Relaxed point defects in ZnAl2S4 (Fd-3m)

Each is one defect in a periodic cell, named by the atoms that it adds and removes. Nearby atoms may have rearranged, and its site needn't be the most stable one. Unless it was free, the lattice is the bulk crystal's, which may come from another functional.

One interstitial H atom (Al16HS32Zn8, charge +1), relaxed in r2SCAN:
57
Lattice="0 0 10.0168 0 -10.0168 0 10.0168 0 0" pbc="T T T"
Al 10.015 -4.996 0.002
S 7.415 -9.92 0.102
S 5.089 -7.607 0.129
S 2.417 -4.913 0.146
S 0.091 -2.6 0.103
Zn 1.097 -8.876 1.115
Zn 6.261 -3.756 1.237
S 5.116 -9.919 2.42
S 7.484 -7.593 2.412
S 0.153 -4.934 2.42
S 2.402 -2.455 2.413
Al 5.165 -7.45 2.505
Al 2.547 -4.72 2.53
Al 9.982 -2.504 2.508
Al 7.524 -0.013 2.509
H 3.234 -8.794 2.644
S 2.494 -7.642 2.6
S 4.887 -5.09 2.6
S 7.587 -2.428 2.605
S 9.892 -0.11 2.607
Zn 8.786 -6.227 3.792
Zn 3.794 -1.228 3.832
S 4.883 -7.424 4.879
S 2.585 -5.119 4.871
S 9.916 -2.414 4.915
S 7.596 -0.097 4.914
Al 5.005 -5.015 5.03
Al 7.51 -2.507 5.019
Al 9.998 -0.01 5.033
S 2.398 -9.926 5.138
S 0.084 -7.613 5.118
Al 2.472 -7.518 5.084
S 7.408 -4.915 5.109
S 5.101 -2.611 5.115
Zn 6.257 -8.768 6.256
Zn 1.247 -3.761 6.257
S 0.086 -9.921 7.43
S 5.092 -4.921 7.427
S 7.414 -2.599 7.426
S 2.405 -7.593 7.451
Al 9.994 -7.51 7.51
Al 7.508 -5.003 7.52
Al 5.007 -2.504 7.522
Al 2.497 -0.006 7.519
S 7.58 -7.411 7.601
S 9.922 -5.099 7.611
S 2.594 -2.425 7.599
S 4.908 -0.087 7.609
Zn 3.755 -6.247 8.79
Zn 8.758 -1.253 8.767
S 9.895 -7.404 9.902
S 7.605 -5.104 9.93
S 4.903 -2.408 9.929
S 2.594 -0.101 9.903
Al 7.502 -7.512 10
Al 2.494 -2.498 9.988
Al 5.017 -0.007 10.01
